Relaxed structures: I4/mmm MoSi2(001) on R-3m KLaTe2(10-14)

9 cells of MoSi2(001) on 2 of KLaTe2(10-14), with [010] along [1-210]; the film is strained by +1.5% and −2.2% in the plane and +0.5% along its normal. The learned potential PET-MAD placed the film on the substrate, for up to three pairs of terminations. DFT then relaxed up to 6 Å on each side of the interface, with the rest of the substrate held and the rest of the film rigid, and the same atoms of each slab alone.

The interface (12 K, 12 La, 27 Mo, 54 Si and 24 Te atoms), relaxed in r2SCAN+rVV10:
129
Lattice="9.3835 0 0 0 9.7339 0 0 0 43.2" pbc="T T F"
Te 0.005 1.091 6.63
Te 4.697 1.091 6.63
K 2.351 8.154 6.778
K 7.042 8.154 6.778
Te 0 5.429 6.936
Te 4.691 5.429 6.936
La 2.349 3.167 7.011
La 7.04 3.167 7.011
Te 2.345 3.317 10.132
Te 7.037 3.317 10.132
K 0 0.673 10.152
K 4.692 0.673 10.152
La 0.001 5.57 10.16
La 4.692 5.57 10.16
Te 2.341 7.782 10.298
Te 7.033 7.782 10.298
Te 0 5.584 13.407
Te 4.692 5.584 13.407
K 2.346 2.95 13.542
K 7.038 2.95 13.542
La 2.346 7.816 13.542
La 7.038 7.816 13.542
Te 0 0.315 13.677
Te 4.692 0.315 13.677
Te 2.346 7.846 16.783
Te 7.038 7.846 16.783
La 0 0.344 16.918
La 4.692 0.344 16.918
K 0 5.211 16.918
K 4.692 5.211 16.918
Te 2.346 2.576 17.052
Te 7.038 2.576 17.052
Te 4.688 0.348 20.114
Te 9.379 0.398 20.128
K 2.287 7.462 20.238
K 7.088 7.462 20.238
La 2.366 2.643 20.286
La 7.009 2.643 20.286
Te 9.379 4.802 20.526
Te 4.687 4.918 20.524
K 4.684 9.416 23.444
Te 2.517 2.462 23.46
Te 6.849 2.464 23.461
K 9.373 9.733 23.501
La 9.375 4.424 23.833
La 4.681 4.957 23.845
Te 2.069 6.955 23.765
Te 7.293 6.954 23.764
Si 1.58 0.463 26.433
Si 7.771 0.462 26.431
Si 1.601 3.704 26.393
Si 7.752 3.705 26.393
Si 1.582 6.926 26.35
Si 4.676 6.884 26.388
Si 7.769 6.927 26.35
Si 4.675 0.519 26.526
Si 4.675 3.616 26.495
Mo 9.368 2.102 27.598
Mo 9.367 5.37 27.603
Mo 9.367 8.545 27.619
Mo 3.11 8.554 27.648
Mo 6.241 8.554 27.648
Mo 3.1 2.073 27.738
Mo 6.252 2.073 27.737
Mo 3.108 5.298 27.66
Mo 6.244 5.298 27.66
Si 1.529 0.436 28.927
Si 7.822 0.437 28.926
Si 1.528 3.717 28.924
Si 7.824 3.717 28.924
Si 1.541 6.934 28.924
Si 4.676 6.933 28.914
Si 7.81 6.934 28.924
Si 4.676 0.446 28.971
Si 4.676 3.699 28.967
Si 9.367 2.077 30.243
Si 3.11 5.322 30.247
Si 6.242 5.322 30.247
Si 9.367 5.328 30.241
Si 3.108 8.552 30.243
Si 6.243 8.552 30.243
Si 9.367 8.553 30.239
Si 3.103 2.075 30.262
Si 6.249 2.075 30.262
Mo 1.548 0.45 31.547
Mo 4.676 0.45 31.547
Mo 7.803 0.45 31.547
Mo 1.548 3.695 31.547
Mo 4.676 3.695 31.547
Mo 7.803 3.695 31.547
Mo 1.548 6.939 31.547
Mo 4.676 6.939 31.547
Mo 7.803 6.939 31.547
Si 3.112 2.073 32.821
Si 6.239 2.073 32.821
Si 9.367 2.073 32.821
Si 3.112 5.317 32.821
Si 6.239 5.317 32.821
Si 9.367 5.317 32.821
Si 3.112 8.562 32.821
Si 6.239 8.562 32.821
Si 9.367 8.562 32.821
Si 1.549 0.449 34.128
Si 4.677 0.449 34.128
Si 7.805 0.449 34.128
Si 1.549 3.693 34.128
Si 4.677 3.693 34.128
Si 7.805 3.693 34.128
Si 1.549 6.938 34.128
Si 4.677 6.938 34.128
Si 7.805 6.938 34.128
Mo 3.112 2.07 35.381
Mo 6.24 2.07 35.381
Mo 9.368 2.07 35.381
Mo 3.112 5.314 35.381
Mo 6.24 5.314 35.381
Mo 9.368 5.314 35.381
Mo 3.112 8.559 35.381
Mo 6.24 8.559 35.381
Mo 9.368 8.559 35.381
Si 1.552 0.447 36.629
Si 4.679 0.447 36.629
Si 7.807 0.447 36.629
Si 1.552 3.691 36.629
Si 4.679 3.691 36.629
Si 7.807 3.691 36.629
Si 1.552 6.936 36.629
Si 4.679 6.936 36.629
Si 7.807 6.936 36.629

The strained slab of I4/mmm MoSi2(001) alone (27 Mo and 54 Si atoms), relaxed in r2SCAN+rVV10:
81
Lattice="9.3835 0 0 0 9.7339 0 0 0 24" pbc="T T F"
Si 1.547 0.453 6.914
Si 4.675 0.454 6.914
Si 7.803 0.453 6.914
Si 1.547 3.698 6.914
Si 4.675 3.698 6.914
Si 7.803 3.698 6.914
Si 1.547 6.943 6.914
Si 4.675 6.943 6.914
Si 7.803 6.943 6.914
Mo 3.111 2.076 8.11
Mo 6.239 2.076 8.11
Mo 9.366 2.076 8.11
Mo 3.111 5.32 8.11
Mo 6.239 5.32 8.11
Mo 9.366 5.32 8.11
Mo 3.111 8.565 8.11
Mo 6.239 8.565 8.11
Mo 9.366 8.565 8.11
Si 1.547 0.453 9.4
Si 4.675 0.454 9.4
Si 7.802 0.454 9.4
Si 1.547 3.698 9.4
Si 4.675 3.698 9.4
Si 7.802 3.698 9.4
Si 1.547 6.943 9.4
Si 4.675 6.943 9.4
Si 7.802 6.943 9.4
Si 3.109 2.076 10.702
Si 6.237 2.076 10.702
Si 9.365 2.076 10.702
Si 3.109 5.32 10.702
Si 6.237 5.32 10.702
Si 9.365 5.32 10.702
Si 3.109 8.565 10.702
Si 6.237 8.565 10.702
Si 9.365 8.565 10.702
Mo 1.545 0.453 12.002
Mo 4.673 0.453 12.002
Mo 7.801 0.453 12.002
Mo 1.545 3.698 12.002
Mo 4.673 3.698 12.002
Mo 7.801 3.698 12.002
Mo 1.545 6.943 12.002
Mo 4.673 6.943 12.002
Mo 7.801 6.943 12.002
Si 3.109 2.076 13.277
Si 6.237 2.076 13.277
Si 9.364 2.076 13.277
Si 3.109 5.321 13.277
Si 6.237 5.321 13.277
Si 9.364 5.321 13.277
Si 3.109 8.565 13.277
Si 6.237 8.565 13.277
Si 9.364 8.565 13.277
Si 1.547 0.452 14.583
Si 4.674 0.452 14.583
Si 7.802 0.452 14.583
Si 1.547 3.696 14.583
Si 4.674 3.696 14.583
Si 7.802 3.696 14.583
Si 1.547 6.941 14.583
Si 4.674 6.941 14.583
Si 7.802 6.941 14.583
Mo 3.11 2.073 15.836
Mo 6.237 2.073 15.836
Mo 9.365 2.073 15.836
Mo 3.11 5.318 15.836
Mo 6.237 5.318 15.836
Mo 9.365 5.318 15.836
Mo 3.11 8.562 15.836
Mo 6.237 8.562 15.836
Mo 9.365 8.562 15.836
Si 1.549 0.45 17.084
Si 4.677 0.45 17.084
Si 7.804 0.45 17.084
Si 1.549 3.695 17.084
Si 4.677 3.695 17.084
Si 7.804 3.695 17.084
Si 1.549 6.939 17.084
Si 4.677 6.939 17.084
Si 7.804 6.939 17.084
